Relaxed crystal structures

Ru3Se5F2 (Pmma), relaxed in r2SCAN+rVV10:
{"group": "Pmma", "cell": {"a": 14.286, "b": 3.62, "c": 7.242}, "sites": [["Ru", "2e", 0.25, 0, 0.115], ["Ru", "4j", 0.143, 0.5, 0.3457], ["Se", "2e", 0.25, 0, 0.4607], ["Se", "4i", 0.0224, 0, 0.3393], ["Se", "4j", 0.1442, 0.5, 0.0152], ["F", "4j", 0.1244, 0.5, 0.6264]]}

Ru3Se5F2 (P21/c), relaxed in r2SCAN+rVV10:
{"group": "P2_1/c", "cell": {"a": 19.381, "b": 5.928, "c": 5.953, "beta": 91.84}, "sites": [["Ru", "2a", 0, 0, 0], ["Ru", "4e", 0.1536, 0.5003, 0.0154], ["Ru", "4e", 0.3052, -0.0034, 0.0426], ["Ru", "2b", 0.5, 0, 0], ["Se", "4e", 0.037, 0.6196, 0.8837], ["Se", "4e", 0.1168, 0.38, 0.3916], ["Se", "4e", 0.1908, 0.6192, 0.64], ["Se", "4e", 0.2712, 0.3841, 0.1497], ["Se", "4e", 0.3428, 0.622, 0.9149], ["F", "4e", 0.4038, 0.1214, 0.9682], ["F", "4e", 0.5166, 0.1835, 0.2578]]}

Ru3Se5F2 (Pca21), relaxed in r2SCAN+rVV10:
{"group": "Pca2_1", "cell": {"a": 5.931, "b": 38.403, "c": 5.945}, "sites": [["Ru", "4a", 0.5, 0.0388, -0.0007], ["Ru", "4a", 0, 0.1163, -0.0008], ["Ru", "4a", 0.5002, 0.1938, -0.0009], ["Ru", "4a", 0.0001, 0.2713, 0], ["Ru", "4a", 0.9927, 0.3475, 0.4885], ["Ru", "4a", 0.0066, 0.4487, 0.5736], ["Se", "4a", 0.3803, 0.0202, 0.3793], ["Se", "4a", 0.6197, 0.0574, 0.6192], ["Se", "4a", 0.3803, 0.0977, 0.1192], ["Se", "4a", 0.6198, 0.1349, 0.8792], ["Se", "4a", 0.3802, 0.1752, 0.3793], ["Se", "4a", 0.6196, 0.2125, 0.6193], ["Se", "4a", 0.38, 0.2528, 0.1199], ["Se", "4a", 0.6196, 0.2901, 0.879], ["Se", "4a", 0.3822, 0.3308, 0.3777], ["Se", "4a", 0.6187, 0.3667, 0.6184], ["F", "4a", 0.0915, 0.3994, 0.5783], ["F", "4a", 0.228, 0.4526, 0.3337], ["F", "4a", 0.779, 0.439, 0.8037], ["F", "4a", 0.9485, 0.4954, 0.5669]]}

Ru3Se5F2 (Pca21), relaxed in r2SCAN+rVV10:
{"group": "Pca2_1", "cell": {"a": 5.918, "b": 19.072, "c": 5.906}, "sites": [["Ru", "4a", 0.4994, 0.0781, 0], ["Ru", "4a", 0.0005, 0.2355, 0.001], ["Ru", "4a", 0.5013, 0.3872, 0.0131], ["Se", "4a", 0.3801, 0.0403, 0.3797], ["Se", "4a", 0.6188, 0.1163, 0.6189], ["Se", "4a", 0.3802, 0.1965, 0.1214], ["Se", "4a", 0.6198, 0.2697, 0.8839], ["Se", "4a", 0.3635, 0.3569, 0.3764], ["F", "4a", 0.6841, 0.4002, 0.6962], ["F", "4a", 0.4793, 0.4843, 0.0492]]}

Ru3Se5F2 (Pca21), relaxed in r2SCAN+rVV10:
{"group": "Pca2_1", "cell": {"a": 5.936, "b": 37.685, "c": 5.984}, "sites": [["Ru", "4a", 0.5, 0.0395, 0.0005], ["Ru", "4a", 0, 0.1184, 0.0004], ["Ru", "4a", 0.5002, 0.1973, 0.0002], ["Ru", "4a", -0.0008, 0.2762, 0], ["Ru", "4a", 1.0006, 0.3534, 0.4873], ["Ru", "4a", 0.2435, 0.4535, 0.5584], ["Se", "4a", 0.3804, 0.0206, 0.3802], ["Se", "4a", 0.6196, 0.0583, 0.6208], ["Se", "4a", 0.3804, 0.0995, 0.1207], ["Se", "4a", 0.6197, 0.1373, 0.8801], ["Se", "4a", 0.3803, 0.1784, 0.3801], ["Se", "4a", 0.6196, 0.2162, 0.6207], ["Se", "4a", 0.3799, 0.2573, 0.1203], ["Se", "4a", 0.6193, 0.2953, 0.879], ["Se", "4a", 0.3872, 0.3363, 0.3758], ["Se", "4a", 0.6281, 0.3736, 0.6179], ["F", "4a", 0.1718, 0.4029, 0.5574], ["F", "4a", 0.4708, 0.453, 0.3144], ["F", "4a", 0.0304, 0.4531, 0.3026], ["F", "4a", 0.2636, 0.502, 0.5581]]}

Ru3Se5F2 (P21), relaxed in r2SCAN+rVV10:
{"group": "P2_1", "cell": {"a": 5.94, "b": 5.958, "c": 39.304, "beta": 90.3}, "sites": [["Ru", "2a", 0.5013, 0.0093, 0.0379], ["Ru", "2a", 0.0013, 0.5093, 0.0379], ["Ru", "2a", 0.004, 0.0093, 0.1136], ["Ru", "2a", 0.5039, 0.5092, 0.1136], ["Ru", "2a", 0.5067, 0.009, 0.1892], ["Ru", "2a", 0.0063, 0.5089, 0.1893], ["Ru", "2a", 0.0086, 0.0084, 0.2651], ["Ru", "2a", 0.5095, 0.5094, 0.2648], ["Ru", "2a", 0.0127, 0.492, 0.3399], ["Ru", "2a", 0.5127, 1, 0.3392], ["Ru", "2a", 0.3154, 0.306, 0.4214], ["Ru", "2a", 0.4895, 0.5651, 0.4991], ["Se", "2a", 0.3809, 0.3893, 0.0197], ["Se", "2a", 0.1204, 0.8893, 0.0197], ["Se", "2a", 0.6217, 0.6293, 0.056], ["Se", "2a", 0.8822, 0.1293, 0.056], ["Se", "2a", 0.3836, 0.1293, 0.0954], ["Se", "2a", 0.1231, 0.6293, 0.0954], ["Se", "2a", 0.6245, 0.8893, 0.1317], ["Se", "2a", 0.8848, 0.3892, 0.1317], ["Se", "2a", 0.386, 0.3891, 0.1711], ["Se", "2a", 0.1257, 0.8892, 0.1711], ["Se", "2a", 0.6271, 0.6294, 0.2073], ["Se", "2a", 0.8876, 0.1293, 0.2076], ["Se", "2a", 0.3881, 0.1292, 0.2467], ["Se", "2a", 0.1284, 0.6294, 0.2469], ["Se", "2a", 0.6297, 0.8901, 0.2829], ["Se", "2a", 0.891, 0.388, 0.2836], ["Se", "2a", 0.3977, 0.3841, 0.322], ["Se", "2a", 0.1256, 0.8851, 0.3235], ["Se", "2a", 0.6514, 0.6391, 0.355], ["Se", "2a", 0.8901, 0.1198, 0.36], ["F", "2a", 0.1897, 0.5298, 0.389], ["F", "2a", 0.3521, 0.0641, 0.3876], ["F", "2a", 0.6128, 0.3748, 0.411], ["F", "2a", 0.0272, 0.2369, 0.4343], ["F", "2a", 0.3364, 0.5628, 0.454], ["F", "2a", 0.4075, 0.0626, 0.4532], ["F", "2a", 0.7104, 0.322, 0.4881], ["F", "2a", 0.7096, 0.8084, 0.4876]]}

Ru3Se5F2 (P21), relaxed in r2SCAN+rVV10:
{"group": "P2_1", "cell": {"a": 5.938, "b": 5.944, "c": 39.718, "beta": 93.11}, "sites": [["Ru", "2a", 0.5136, -0.0009, 0.0375], ["Ru", "2a", 0.0136, 0.4991, 0.0375], ["Ru", "2a", 0.0409, -0.0008, 0.1126], ["Ru", "2a", 0.5409, 0.4991, 0.1126], ["Ru", "2a", 0.5683, -0.0011, 0.1877], ["Ru", "2a", 0.0679, 0.499, 0.1877], ["Ru", "2a", 0.0954, -0.001, 0.263], ["Ru", "2a", 0.5949, 0.5, 0.2624], ["Ru", "2a", 0.1192, 0.4805, 0.3369], ["Ru", "2a", 0.6291, 0.9938, 0.3364], ["Ru", "2a", 0.4352, 0.323, 0.4206], ["Ru", "2a", 0.2704, 0.5926, 0.5018], ["Se", "2a", 0.3873, 0.3792, 0.0195], ["Se", "2a", 0.1268, 0.8792, 0.0195], ["Se", "2a", 0.64, 0.619, 0.0555], ["Se", "2a", 0.9004, 0.119, 0.0556], ["Se", "2a", 0.4146, 0.119, 0.0946], ["Se", "2a", 0.1541, 0.619, 0.0946], ["Se", "2a", 0.6673, 0.8793, 0.1306], ["Se", "2a", 0.9276, 0.3791, 0.1306], ["Se", "2a", 0.4416, 0.3791, 0.1696], ["Se", "2a", 0.1813, 0.8793, 0.1697], ["Se", "2a", 0.6945, 0.6192, 0.2056], ["Se", "2a", 0.9552, 0.1192, 0.2059], ["Se", "2a", 0.4681, 0.1193, 0.2446], ["Se", "2a", 0.2085, 0.6199, 0.2447], ["Se", "2a", 0.7214, 0.8795, 0.2806], ["Se", "2a", -0.0168, 0.3791, 0.2811], ["Se", "2a", 0.5002, 0.3772, 0.3192], ["Se", "2a", 0.2357, 0.8757, 0.3212], ["Se", "2a", 0.763, 0.6288, 0.3522], ["Se", "2a", 0.0129, 0.1095, 0.3565], ["F", "2a", 0.25, 0.5094, 0.3884], ["F", "2a", 0.5633, 0.1284, 0.3861], ["F", "2a", 0.6548, 0.5435, 0.4178], ["F", "2a", 0.2289, 0.0997, 0.4286], ["F", "2a", 0.2661, 0.5078, 0.4526], ["F", "2a", 0.6733, 0.16, 0.449], ["F", "2a", 0.446, 0.3293, 0.51], ["F", "2a", 0.0645, 0.8311, 0.4953]]}

Ru3Se5F2 (Cm), relaxed in r2SCAN+rVV10:
{"group": "Cm", "cell": {"a": 5.94, "b": 75.752, "c": 5.986, "beta": 89.87}, "sites": [["Ru", "4b", 0.4998, 0.2304, 0.0002], ["Ru", "4b", -0.0002, 0.2304, 0.5002], ["Ru", "4b", -0.0001, 0.1911, 0.0002], ["Ru", "4b", 0.4998, 0.1911, 0.5002], ["Ru", "4b", 0.5, 0.1519, 0], ["Ru", "4b", -0.0002, 0.1519, 0.5001], ["Ru", "4b", 0, 0.1127, 0.0005], ["Ru", "4b", 0.5005, 0.1125, 0.4987], ["Ru", "4b", 0.0004, 0.0745, 0.4892], ["Ru", "4b", 0.5019, 0.0737, 0.9895], ["Ru", "4b", 0.1819, 0.0251, 0.5658], ["Ru", "4b", 0.1955, 0.0249, 0.0652], ["Se", "4b", 0.3801, 0.2398, 0.3798], ["Se", "4b", 0.1197, 0.2398, 0.8797], ["Se", "4b", 0.6194, 0.221, 0.6205], ["Se", "4b", 0.8799, 0.221, 0.1206], ["Se", "4b", 0.3799, 0.2005, 0.1206], ["Se", "4b", 0.1195, 0.2005, 0.6205], ["Se", "4b", 0.6198, 0.1817, 0.8797], ["Se", "4b", 0.8801, 0.1817, 0.3798], ["Se", "4b", 0.38, 0.1613, 0.3798], ["Se", "4b", 0.1197, 0.1613, 0.8797], ["Se", "4b", 0.6194, 0.1425, 0.6205], ["Se", "4b", 0.8801, 0.1425, 0.1206], ["Se", "4b", 0.3791, 0.1221, 0.1203], ["Se", "4b", 0.1195, 0.122, 0.6208], ["Se", "4b", 0.6205, 0.1031, 0.8809], ["Se", "4b", 0.88, 0.1033, 0.3782], ["Se", "4b", 0.3812, 0.083, 0.3672], ["Se", "4b", 0.1153, 0.0825, 0.88], ["Se", "4b", 0.6433, 0.0667, 0.6303], ["Se", "4b", 0.8802, 0.0636, 0.1183], ["F", "4b", 0.1913, 0.0512, 0.5764], ["F", "4b", 0.3476, 0.0486, 0.0872], ["F", "4b", 0.3992, 0.0198, 0.3256], ["F", "4b", 0.4042, 0.0206, 0.8166], ["F", "4b", 0.9708, 0.0284, 0.3063], ["F", "4b", 0.9703, 0.0292, 0.8151], ["F", "4b", 0.6172, 0.0444, 0.5476], ["F", "2a", 0.1003, 0, 0.5515], ["F", "2a", 0.0868, 0, 0.0323]]}

Ru3Se5F2 (P21), relaxed in r2SCAN+rVV10:
{"group": "P2_1", "cell": {"a": 5.95, "b": 5.941, "c": 37.711, "beta": 94.77}, "sites": [["Ru", "2a", 0.5209, 0.0006, 0.0396], ["Ru", "2a", 0.0209, 0.5006, 0.0396], ["Ru", "2a", 0.0626, 0.0006, 0.1188], ["Ru", "2a", 0.5626, 0.5005, 0.1188], ["Ru", "2a", 0.6045, 0.0003, 0.198], ["Ru", "2a", 0.1042, 0.5003, 0.198], ["Ru", "2a", 0.1458, 0, 0.2774], ["Ru", "2a", 0.6461, 0.5004, 0.2769], ["Ru", "2a", 0.188, 0.4824, 0.355], ["Ru", "2a", 0.6888, 0.9902, 0.3554], ["Ru", "2a", 0.5498, 0.3049, 0.4401], ["Ru", "2a", 0.8185, 0.7879, 0.4857], ["Se", "2a", 0.3909, 0.3808, 0.0206], ["Se", "2a", 0.1308, 0.8808, 0.0206], ["Se", "2a", 0.6508, 0.6204, 0.0586], ["Se", "2a", 0.911, 0.1204, 0.0586], ["Se", "2a", 0.4327, 0.1203, 0.0998], ["Se", "2a", 0.1725, 0.6203, 0.0998], ["Se", "2a", 0.6926, 0.8808, 0.1378], ["Se", "2a", 0.9527, 0.3806, 0.1378], ["Se", "2a", 0.4742, 0.3806, 0.1789], ["Se", "2a", 0.2142, 0.8807, 0.179], ["Se", "2a", 0.7344, 0.6206, 0.2169], ["Se", "2a", 0.9947, 0.1203, 0.2172], ["Se", "2a", 0.5154, 0.1203, 0.2581], ["Se", "2a", 0.2561, 0.6206, 0.2582], ["Se", "2a", 0.7758, 0.882, 0.2962], ["Se", "2a", 1.0371, 0.3795, 0.2964], ["Se", "2a", 0.564, 0.3736, 0.3368], ["Se", "2a", 0.294, 0.8767, 0.3386], ["Se", "2a", 0.8358, 0.6298, 0.3706], ["Se", "2a", 0.0784, 0.1116, 0.3768], ["F", "2a", 0.3861, 0.5113, 0.406], ["F", "2a", 0.5556, 0.0427, 0.4078], ["F", "2a", 0.8306, 0.3603, 0.4243], ["F", "2a", 0.2712, 0.2652, 0.4643], ["F", "2a", 0.5587, 0.6056, 0.467], ["F", "2a", 0.6871, 0.0996, 0.478], ["F", "2a", 0.9346, 0.8093, 0.4418], ["F", "2a", 0.9278, 0.4687, 0.4934]]}

Ru3Se5F2 (P21), relaxed in r2SCAN+rVV10:
{"group": "P2_1", "cell": {"a": 5.933, "b": 5.917, "c": 19.374, "beta": 93.34}, "sites": [["Ru", "2a", 0.1281, 0, 0.0564], ["Ru", "2a", 0.1764, 0.5671, 0.1943], ["Ru", "2a", 0.2204, 0.0652, 0.3463], ["Ru", "2a", 0.2501, 0.5657, 0.5], ["Ru", "2a", 0.2793, 0.0654, 0.6544], ["Ru", "2a", 0.3105, 0.5716, 0.8055], ["Se", "2a", 0.0723, 0.9454, 0.2327], ["Se", "2a", 0.0924, 0.4456, 0.3079], ["Se", "2a", 0.137, 0.946, 0.5375], ["Se", "2a", 0.1534, 0.4453, 0.6166], ["Se", "2a", 0.2035, 0.9542, 0.8472], ["Se", "2a", 0.3048, 0.1896, 0.1584], ["Se", "2a", 0.3479, 0.6844, 0.3828], ["Se", "2a", 0.3632, 0.1854, 0.4633], ["Se", "2a", 0.4075, 0.6856, 0.6919], ["Se", "2a", 0.4247, 0.1836, 0.7735], ["F", "2a", 0.0302, 0.309, 0.0246], ["F", "2a", 0.165, 0.4725, 0.9029], ["F", "2a", 0.2181, 0.7003, 0.0926], ["F", "2a", 0.3888, 0.0229, 0.0108]]}
